Relaxed surfaces of Cu2O (Pn-3m)

Miller indices refer to the conventional cell with roughly a = 4.3 Å. A slab's termination, or an adsorbate's site, needn't be the most stable one. Unless it was free, the lattice is the bulk crystal's, which may come from another functional.

A (111) slab (12 Cu and 6 O atoms), relaxed in RPBE:
18
Lattice="6.1588 0 0 3.0794 5.3337 0 0 0 20.4258" pbc="T T F"
O 6.157 0.359 7.126
Cu 4.609 1.103 7.842
Cu 1.515 1.199 7.773
Cu 3.185 3.969 7.816
Cu 5.896 4.484 8.004
O 3.078 2.124 8.348
O 6.245 3.53 9.637
Cu 7.77 4.497 10.192
Cu 3.103 1.772 10.263
Cu 6.214 1.772 10.263
Cu 4.691 4.379 10.335
O 0.086 0.013 10.889
O 3.078 1.42 12.179
Cu 2.816 4.392 12.523
Cu 4.609 2.44 12.685
Cu 6.265 4.908 12.71
Cu 1.515 2.344 12.753
O 6.157 3.184 13.401

A (111) slab with H added as an adsorbate (12 Cu, 1 H and 6 O atoms, net moment 1 μB), relaxed in RPBE with the first 11 atoms held:
19
Lattice="6.1588 0 0 3.0794 5.3337 0 0 0 20.4258" pbc="T T F"
O 6.157 0.359 5.876
Cu 1.515 1.199 6.523
Cu 4.609 1.103 6.592
Cu 3.185 3.969 6.566
Cu 5.896 4.484 6.754
O 3.078 2.124 7.098
O 6.245 3.53 8.387
Cu 7.77 4.497 8.942
Cu 3.103 1.772 9.013
Cu 6.214 1.772 9.013
Cu 4.691 4.379 9.085
O 0.075 0.013 9.631
O 3.061 1.442 10.895
Cu 4.597 2.462 11.426
Cu 2.996 4.561 11.361
Cu 6.154 4.964 11.425
Cu 1.573 2.512 11.557
O 6.113 3.252 12.122
H 2.788 3.688 12.582

A (111) slab with H added as an adsorbate (12 Cu, 1 H and 6 O atoms, net moment 0.2 μB), relaxed in RPBE with the first 11 atoms held:
19
Lattice="6.1588 0 0 3.0794 5.3337 0 0 0 20.4258" pbc="T T F"
O 6.157 0.359 5.876
Cu 1.515 1.199 6.523
Cu 4.609 1.103 6.592
Cu 3.185 3.969 6.566
Cu 5.896 4.484 6.754
O 3.078 2.124 7.098
O 6.245 3.53 8.387
Cu 7.77 4.497 8.942
Cu 3.103 1.772 9.013
Cu 6.214 1.772 9.013
Cu 4.691 4.379 9.085
O 0.089 0.02 9.636
O 3.035 1.335 10.878
Cu 2.831 4.484 11.348
Cu 6.37 4.852 11.414
Cu 1.595 2.374 11.597
Cu 4.401 2.445 11.594
O 6.069 3.097 12.366
H 6.075 3.209 13.334

A (111) slab with H added as an adsorbate (16 Cu, 1 H and 8 O atoms, net moment 1 μB), relaxed in r2SCAN with the first 12 atoms held:
25
Lattice="6.0045 0 0 3.0023 5.2001 0 0 0 22.7197" pbc="T T F"
O 6.039 0.811 5.868
Cu 4.527 1.541 6.53
Cu 1.514 1.631 6.472
Cu 3.142 4.347 6.561
O 3.037 2.54 6.969
Cu 5.827 4.951 7.085
O 6.026 3.559 8.362
Cu 3.025 1.991 8.766
Cu 6.007 1.823 9.001
Cu 4.507 4.352 9.132
Cu 7.519 4.402 9.076
O 6.014 0.102 9.708
O 2.999 1.667 10.608
Cu 1.507 2.553 11.275
Cu 4.491 2.565 11.259
Cu 5.999 5.166 11.345
Cu 2.959 4.999 11.518
O 6.004 3.418 11.938
O 2.922 4.676 13.324
Cu 5.908 2.537 13.581
Cu 1.423 0.472 13.793
Cu 2.911 2.901 13.761
Cu 4.484 0.545 13.89
O 2.908 1.241 14.456
H 5.725 1.674 14.796

A (111) slab with H added as an adsorbate (16 Cu, 1 H and 8 O atoms, net moment 1 μB), relaxed in HSE06+D4 with the first 12 atoms held:
25
Lattice="6.0045 0 0 3.0023 5.2001 0 0 0 22.7197" pbc="T T F"
O 6.039 0.811 5.868
Cu 4.527 1.541 6.53
Cu 1.514 1.631 6.472
Cu 3.142 4.347 6.561
O 3.037 2.54 6.969
Cu 5.827 4.951 7.085
O 6.026 3.559 8.362
Cu 3.025 1.991 8.766
Cu 6.007 1.823 9.001
Cu 4.507 4.352 9.132
Cu 7.519 4.402 9.076
O 6.014 0.102 9.708
O 3.005 1.685 10.609
Cu 1.505 2.549 11.274
Cu 4.502 2.567 11.256
Cu 5.998 5.18 11.326
Cu 2.95 5.048 11.526
O 6.01 3.434 11.924
O 2.891 4.748 13.346
Cu 5.834 2.639 13.603
Cu 1.44 0.449 13.827
Cu 2.879 2.978 13.83
Cu 4.499 0.608 13.993
O 2.896 1.287 14.465
H 5.548 1.777 14.826

A (111) slab (40 Cu and 20 O atoms), relaxed in r2SCAN:
60
Lattice="6.0556 0 0 0 10.4886 0 0 0 25.2648" pbc="T T F"
O 0.383 0.261 7.27
O 2.674 5.505 7.27
Cu 1.208 4.611 7.833
Cu 1.849 9.855 7.833
Cu 0.077 1.934 7.893
Cu 4.076 4.527 7.891
Cu 2.98 7.179 7.893
Cu 5.036 9.771 7.891
Cu 2.433 2.569 8.174
Cu 0.624 7.813 8.174
O 5.705 3.702 8.28
O 3.407 8.947 8.28
O 3.232 1.731 9.686
O 5.88 6.975 9.686
Cu 5.894 3.602 10.143
Cu 3.218 8.847 10.143
Cu 4.753 0.886 10.235
Cu 4.359 6.13 10.235
Cu 1.744 0.837 10.293
Cu 1.312 6.081 10.293
Cu 3.095 3.441 10.413
Cu 6.018 8.685 10.413
O 2.864 5.232 10.816
O 0.193 10.477 10.816
O 0.011 3.492 11.99
O 3.046 8.736 11.99
Cu 1.528 2.616 12.639
Cu 4.556 2.616 12.639
Cu 2.891 5.238 12.639
Cu 6.048 5.238 12.639
Cu 1.528 7.86 12.639
Cu 4.556 7.86 12.639
Cu 0.166 10.483 12.639
Cu 3.065 10.483 12.639
O 3.046 1.74 13.289
O 0.011 6.985 13.289
O 0.193 0 14.462
O 2.864 5.244 14.462
Cu 6.018 1.791 14.866
Cu 3.095 7.036 14.866
Cu 4.359 4.346 15.043
Cu 1.312 4.396 14.986
Cu 1.744 9.64 14.986
Cu 4.753 9.591 15.043
Cu 3.218 1.63 15.136
Cu 5.894 6.874 15.136
O 5.88 3.501 15.593
O 3.232 8.746 15.593
O 3.407 1.53 16.998
O 5.705 6.774 16.998
Cu 0.624 2.664 17.104
Cu 2.433 7.908 17.104
Cu 1.849 0.622 17.445
Cu 5.036 0.706 17.387
Cu 2.98 3.298 17.386
Cu 1.208 5.866 17.445
Cu 4.076 5.95 17.387
Cu 0.077 8.542 17.386
O 2.674 4.972 18.008
O 0.383 10.216 18.008

A (221) slab (64 Cu and 32 O atoms), relaxed in r2SCAN with the first 32 atoms held:
96
Lattice="9.5747 0 0 -3.8299 11.4897 0 0 0 25.5585" pbc="T T F"
O 5.266 1.755 10.995
O 3.351 7.5 10.995
Cu 1.915 0.638 11.352
Cu 0.957 3.511 11.352
Cu 0 6.383 11.352
Cu -0.957 9.256 11.352
O 6.224 5.266 11.709
O 4.309 11.011 11.709
Cu 8.617 1.277 12.066
Cu 7.66 4.149 12.066
Cu 6.702 7.021 12.066
Cu 5.745 9.894 12.066
O -0.479 3.032 12.422
O -2.394 8.777 12.422
Cu 5.745 1.915 12.779
Cu 4.787 4.787 12.779
Cu 3.83 7.66 12.779
Cu 2.872 10.532 12.779
O 2.394 0.798 13.136
O 0.479 6.543 13.136
Cu 2.872 2.553 13.493
Cu 1.915 5.426 13.493
Cu 0.957 8.298 13.493
Cu 0 11.17 13.493
O 3.351 4.309 13.85
O 1.436 10.053 13.85
Cu 0.957 0.319 14.207
Cu 0 3.192 14.207
Cu -0.957 6.064 14.207
Cu -1.915 8.936 14.207
O 6.224 2.075 14.563
O 4.309 7.819 14.563
O 4.096 1.33 7.415
O 2.181 7.075 7.415
Cu 5.379 0.159 7.948
Cu 3.464 5.904 7.948
Cu 4.3 3.046 7.973
Cu 2.385 8.791 7.973
O 4.921 4.791 8.231
O 3.006 10.536 8.231
Cu 6.58 3.887 8.252
Cu 4.665 9.632 8.252
Cu 2.761 0.907 8.53
Cu 0.846 6.652 8.53
Cu 1.637 4.292 8.729
Cu -0.278 10.036 8.729
O 8.078 2.873 8.794
O 6.163 8.618 8.794
Cu -0.031 1.865 9.28
Cu -0.848 4.544 9.296
Cu -1.946 7.61 9.28
Cu -2.763 10.289 9.296
O 1.303 0.614 9.607
O -0.612 6.359 9.607
Cu 6.82 2.172 10.029
Cu 5.433 5.155 10.016
Cu 4.905 7.916 10.029
Cu 3.519 10.9 10.016
O 2.445 3.978 10.429
O 0.53 9.723 10.429
Cu 3.838 2.855 10.735
Cu 1.923 8.6 10.735
Cu 2.897 5.73 10.778
Cu 0.982 11.475 10.778
Cu 7.648 0.931 14.781
Cu 6.706 3.811 14.823
Cu 5.733 6.676 14.781
Cu 4.791 9.556 14.823
O 7.147 5.545 15.13
O 5.232 11.29 15.13
Cu 4.731 1.475 15.529
Cu 4.05 4.694 15.542
Cu 2.816 7.22 15.529
Cu 2.135 10.439 15.542
O 0.504 3.539 15.952
O -1.411 9.284 15.952
Cu 1.781 2.229 16.263
Cu 0.82 5.341 16.279
Cu -0.133 7.974 16.263
Cu -1.095 11.086 16.279
Cu -0.054 0.536 16.83
O 3.303 1.281 16.764
Cu -1.969 6.281 16.83
O 1.388 7.026 16.764
Cu -0.838 2.898 17.029
Cu -2.753 8.643 17.029
Cu 3.893 2.991 17.307
O 4.679 4.71 17.328
Cu 1.978 8.736 17.307
O 2.764 10.455 17.328
Cu 7.091 0.729 17.61
Cu 6.222 3.687 17.586
Cu 5.176 6.474 17.61
Cu 4.307 9.432 17.586
O 7.415 2.436 18.143
O 5.5 8.181 18.143

A (110) slab (40 Cu and 20 O atoms), relaxed in r2SCAN:
60
Lattice="6.0556 0 0 0 8.5639 0 0 0 29.2789" pbc="T T F"
Cu 0 0.403 8.172
Cu 3.028 8.161 8.172
O 0 3.317 8.498
O 3.028 5.247 8.498
Cu 1.453 2.277 8.715
Cu 4.603 2.277 8.715
Cu 1.575 6.287 8.715
Cu 4.481 6.287 8.715
O 3.028 1.341 8.896
O 0 7.223 8.896
Cu 0 4.232 10.079
Cu 3.028 4.332 10.079
Cu 3.028 0.286 10.486
Cu 0 8.277 10.486
O 3.028 3.241 11.588
O 0 5.323 11.588
O 0 1.093 11.743
Cu 1.511 2.171 11.689
Cu 4.544 2.171 11.689
Cu 1.517 6.393 11.689
Cu 4.539 6.393 11.689
O 3.028 7.471 11.743
Cu 0 4.249 13.076
Cu 3.028 4.315 13.076
Cu 0 0.023 13.237
Cu 3.028 8.541 13.237
Cu 1.514 2.141 14.639
Cu 4.542 2.141 14.639
O 0 3.189 14.581
O 3.028 5.375 14.581
Cu 1.514 6.423 14.639
Cu 4.542 6.423 14.639
O 3.028 1.093 14.698
O 0 7.471 14.698
Cu 0 4.305 16.042
Cu 3.028 4.259 16.042
Cu 3.028 0.033 16.203
Cu 0 8.531 16.203
O 3.028 3.189 17.535
O 0 5.375 17.535
Cu 1.517 2.111 17.59
Cu 4.539 2.111 17.59
Cu 1.511 6.453 17.59
Cu 4.544 6.453 17.59
O 0 1.041 17.691
O 3.028 7.523 17.691
Cu 0 3.996 18.793
Cu 3.028 4.568 18.793
Cu 3.028 0.05 19.199
Cu 0 8.514 19.199
O 0 2.941 20.383
O 3.028 5.623 20.383
Cu 1.575 2.005 20.564
Cu 4.481 2.005 20.564
Cu 1.453 6.559 20.564
Cu 4.603 6.559 20.564
O 3.028 0.965 20.781
O 0 7.599 20.781
Cu 3.028 3.879 21.107
Cu 0 4.685 21.107

A (211) slab (48 Cu and 24 O atoms), relaxed in r2SCAN with the first 24 atoms held:
72
Lattice="9.5747 0 0 1.9149 9.3813 0 0 0 23.7545" pbc="T T F"
O 5.266 0.391 10.566
Cu 1.915 1.564 10.566
O 8.139 2.736 10.566
Cu 9.575 3.909 10.566
O 1.436 5.082 10.566
Cu 7.66 6.254 10.566
O 4.309 7.427 10.566
Cu 5.745 8.599 10.566
Cu 4.787 1.954 11.44
Cu 2.872 4.3 11.44
Cu 10.532 6.645 11.44
Cu 8.617 8.99 11.44
Cu 0 0 12.314
O 1.436 1.173 12.314
Cu 7.66 2.345 12.314
O 4.309 3.518 12.314
Cu 5.745 4.691 12.314
O 7.181 5.863 12.314
Cu 3.83 7.036 12.314
O 10.053 8.209 12.314
Cu 2.872 0.391 13.188
Cu 0.957 2.736 13.188
Cu 8.617 5.082 13.188
Cu 6.702 7.427 13.188
O 9.317 3.511 7.115
O 6.556 1.225 7.218
O 5.384 8.444 7.223
Cu 8.127 2.157 7.277
O 2.441 6.467 7.393
Cu 3.83 7.534 7.416
Cu 5.839 2.847 7.717
Cu 0.498 0.348 7.794
Cu 1.066 2.76 8.034
Cu 2.971 0.553 8.079
Cu 8.695 4.906 8.087
Cu 6.651 7.544 8.138
O 5.375 4.402 8.695
Cu 5.963 0.626 8.841
O 8.054 6.509 8.776
O 2.531 2.13 8.932
Cu 2.02 5.73 8.922
Cu 9.449 7.69 8.947
Cu 3.824 3.438 8.992
O 10.831 8.871 9.063
Cu 4.781 5.935 9.546
Cu 8.483 1.098 9.811
Cu 6.743 3.733 9.815
Cu 2.751 8.106 9.827
O 10.231 4.449 13.702
O 6.396 9.136 13.71
Cu 5.9 0.901 14.063
O 7.347 2.077 14.122
Cu 3.919 3.158 14.102
Cu 2.072 5.598 14.061
O 3.515 6.777 14.122
Cu 9.662 7.849 14.1
Cu 8.858 1.349 14.907
Cu 6.95 3.722 14.881
Cu 5.024 6.038 14.905
Cu 3.121 8.42 14.887
Cu 9.742 3.755 15.496
Cu 5.902 8.448 15.503
Cu 2.028 1.702 15.694
O 6.391 5.21 15.747
Cu 7.769 6.388 15.689
O 0.649 0.526 15.755
O 3.523 2.805 15.875
O 9.263 7.493 15.872
Cu 4.642 1.315 16.177
Cu 2.401 4.295 16.182
Cu 10.386 6.005 16.174
Cu 8.138 8.979 16.186

A (211) slab (24 Cu and 12 O atoms), relaxed in r2SCAN with the first 16 atoms held:
36
Lattice="6.0556 0 0 0 7.4165 0 0 0 24.6286" pbc="T T F"
O 3.028 0.618 10.566
Cu 0 2.472 10.566
Cu 3.028 2.472 10.566
O 3.028 4.326 10.566
Cu 1.514 4.944 11.44
Cu 4.542 4.944 11.44
Cu 0 0 12.314
Cu 3.028 0 12.314
O 0 1.854 12.314
O 0 5.562 12.314
Cu 1.514 2.472 13.188
Cu 4.542 2.472 13.188
O 3.028 3.09 14.062
Cu 0 4.944 14.062
Cu 3.028 4.944 14.062
O 3.028 6.798 14.062
O 3.028 4.201 7.098
Cu 1.577 3.406 7.792
Cu 4.478 3.406 7.792
Cu 0 1.134 8.456
O 0 2.968 8.69
Cu 3.028 5.113 8.805
O 0 6.75 8.866
Cu 0 4.906 9.071
Cu 1.566 7.185 9.803
Cu 4.49 7.185 9.803
Cu 1.515 0.043 14.953
Cu 4.541 0.043 14.953
Cu 3.028 1.933 15.613
Cu 0 2.351 15.696
O 0 0.544 15.814
O 0 4.199 15.758
Cu 1.592 4.806 16.482
Cu 4.463 4.806 16.482
Cu 3.028 7.222 16.842
O 3.028 5.437 17.362

A (211) slab (48 Cu and 24 O atoms), relaxed in r2SCAN:
72
Lattice="6.0556 0 0 0 14.8331 0 0 0 24.6286" pbc="T T F"
O 3.028 12.362 7.531
Cu 1.162 0.49 7.604
Cu 4.894 0.49 7.604
O 3.028 0.679 7.805
Cu 3.028 2.486 8.051
O 3.028 4.277 8.081
Cu 3.028 10.677 8.23
Cu 0 2.545 8.336
Cu 1.575 12.852 8.48
Cu 4.481 12.852 8.48
O 3.028 8.965 8.586
Cu 1.512 4.759 8.917
Cu 4.544 4.759 8.917
Cu 0 10.973 9.165
O 0 12.932 9.511
Cu 3.028 0.053 9.567
O 0 5.574 9.584
Cu 0 14.814 9.748
Cu 0 7.406 9.792
Cu 3.028 7.876 9.948
O 0 9.233 9.875
O 0 1.792 10.144
Cu 1.53 2.476 10.833
Cu 4.526 2.476 10.833
Cu 1.545 9.787 10.762
Cu 4.51 9.787 10.762
Cu 0 4.954 11.32
Cu 0 12.374 11.309
O 3.028 14.244 11.321
Cu 3.028 5.009 11.457
O 3.028 6.846 11.476
Cu 3.028 12.399 11.509
O 3.028 3.17 11.606
O 3.028 10.551 11.604
Cu 1.517 14.811 12.25
Cu 4.538 14.811 12.25
Cu 1.511 7.439 12.378
Cu 4.545 7.439 12.378
O 0 4.247 13.023
O 0 11.698 13.025
Cu 0 9.851 13.12
O 0 0.571 13.152
Cu 0 2.408 13.172
Cu 3.028 2.463 13.309
O 0 8.006 13.308
Cu 3.028 9.875 13.32
Cu 1.498 4.941 13.796
Cu 4.557 4.941 13.796
Cu 1.482 12.463 13.867
Cu 4.573 12.463 13.867
O 3.028 5.624 14.484
Cu 0 14.374 14.681
Cu 3.028 0.011 14.836
O 3.028 13.017 14.753
Cu 3.028 7.435 14.881
O 3.028 1.843 15.045
Cu 0 7.364 15.061
O 3.028 9.318 15.117
Cu 3.028 11.276 15.464
Cu 1.516 2.658 15.712
Cu 4.54 2.658 15.712
O 0 13.285 16.043
Cu 1.453 9.398 16.148
Cu 4.603 9.398 16.148
Cu 3.028 4.871 16.292
Cu 0 11.573 16.398
O 0 3.139 16.547
Cu 0 4.93 16.577
O 0 6.737 16.824
Cu 1.866 6.926 17.025
Cu 4.19 6.926 17.025
O 0 9.888 17.097

A (111) slab (64 Cu and 32 O atoms), relaxed in r2SCAN with the first 28 atoms held:
96
Lattice="6.0556 0 0 0 10.4886 0 0 0 32.6813" pbc="T T F"
O 3.028 1.748 13.25
O 0 6.992 13.25
O 0 0 14.487
O 3.028 5.244 14.487
Cu 0 1.748 15.105
Cu 3.028 1.748 15.105
Cu 1.514 4.37 15.105
Cu 4.542 4.37 15.105
Cu 0 6.992 15.105
Cu 3.028 6.992 15.105
Cu 1.514 9.615 15.105
Cu 4.542 9.615 15.105
O 0 3.496 15.723
O 3.028 8.74 15.723
O 3.028 1.748 16.959
O 0 6.992 16.959
Cu 1.514 0.874 17.577
Cu 4.542 0.874 17.577
Cu 0 3.496 17.577
Cu 3.028 3.496 17.577
Cu 1.514 6.118 17.577
Cu 4.542 6.118 17.577
Cu 0 8.74 17.577
Cu 3.028 8.74 17.577
O 0 0 18.195
O 3.028 5.244 18.195
O 0 3.496 19.431
O 3.028 8.74 19.431
O 0.365 0.271 7.293
O 2.663 5.516 7.293
Cu 0.059 1.945 7.915
Cu 4.063 4.537 7.917
Cu 1.197 4.622 7.856
Cu 2.969 7.189 7.915
Cu 5.02 9.782 7.917
Cu 1.831 9.866 7.856
Cu 2.416 2.573 8.191
Cu 0.612 7.817 8.191
O 5.693 3.714 8.304
O 3.39 8.958 8.304
O 3.228 1.747 9.702
O 5.855 6.991 9.702
Cu 4.751 0.9 10.248
Cu 5.882 3.615 10.167
Cu 4.332 6.144 10.248
Cu 3.202 8.86 10.167
Cu 1.739 0.852 10.307
Cu 1.289 6.096 10.307
Cu 3.082 3.461 10.423
Cu 6.001 8.705 10.423
O 0.19 0.004 10.842
O 2.838 5.248 10.842
O 0.001 3.497 12.017
O 3.027 8.742 12.017
Cu 1.518 2.628 12.63
Cu 1.509 7.873 12.63
Cu 0.084 0.018 12.664
Cu 4.55 2.623 12.651
Cu 6.045 5.236 12.659
Cu 2.944 5.262 12.664
Cu 4.534 7.867 12.651
Cu 3.038 10.48 12.659
Cu 3.018 0.009 20.022
Cu 1.522 2.621 20.031
Cu 3.112 5.226 20.018
Cu 0.01 5.253 20.022
Cu 1.506 7.866 20.031
Cu 5.972 10.471 20.018
Cu 4.546 2.616 20.051
Cu 4.537 7.86 20.051
O 3.029 1.747 20.665
O 6.055 6.991 20.665
O 3.218 5.24 21.839
O 5.865 10.484 21.839
Cu 0.054 1.784 22.258
Cu 2.973 7.028 22.258
Cu 1.723 4.345 22.433
Cu 4.767 4.393 22.375
Cu 1.305 9.589 22.433
Cu 4.317 9.637 22.375
Cu 2.854 1.629 22.515
Cu 0.174 6.873 22.515
O 0.201 3.497 22.979
O 2.827 8.742 22.979
O 2.666 1.53 24.377
O 0.362 6.775 24.377
Cu 5.444 2.671 24.49
Cu 3.64 7.915 24.49
Cu 4.224 0.622 24.826
Cu 1.036 0.707 24.764
Cu 3.087 3.3 24.766
Cu 4.859 5.867 24.826
Cu 1.992 5.951 24.764
Cu 5.996 8.544 24.766
O 3.392 4.973 25.389
O 5.691 10.217 25.389
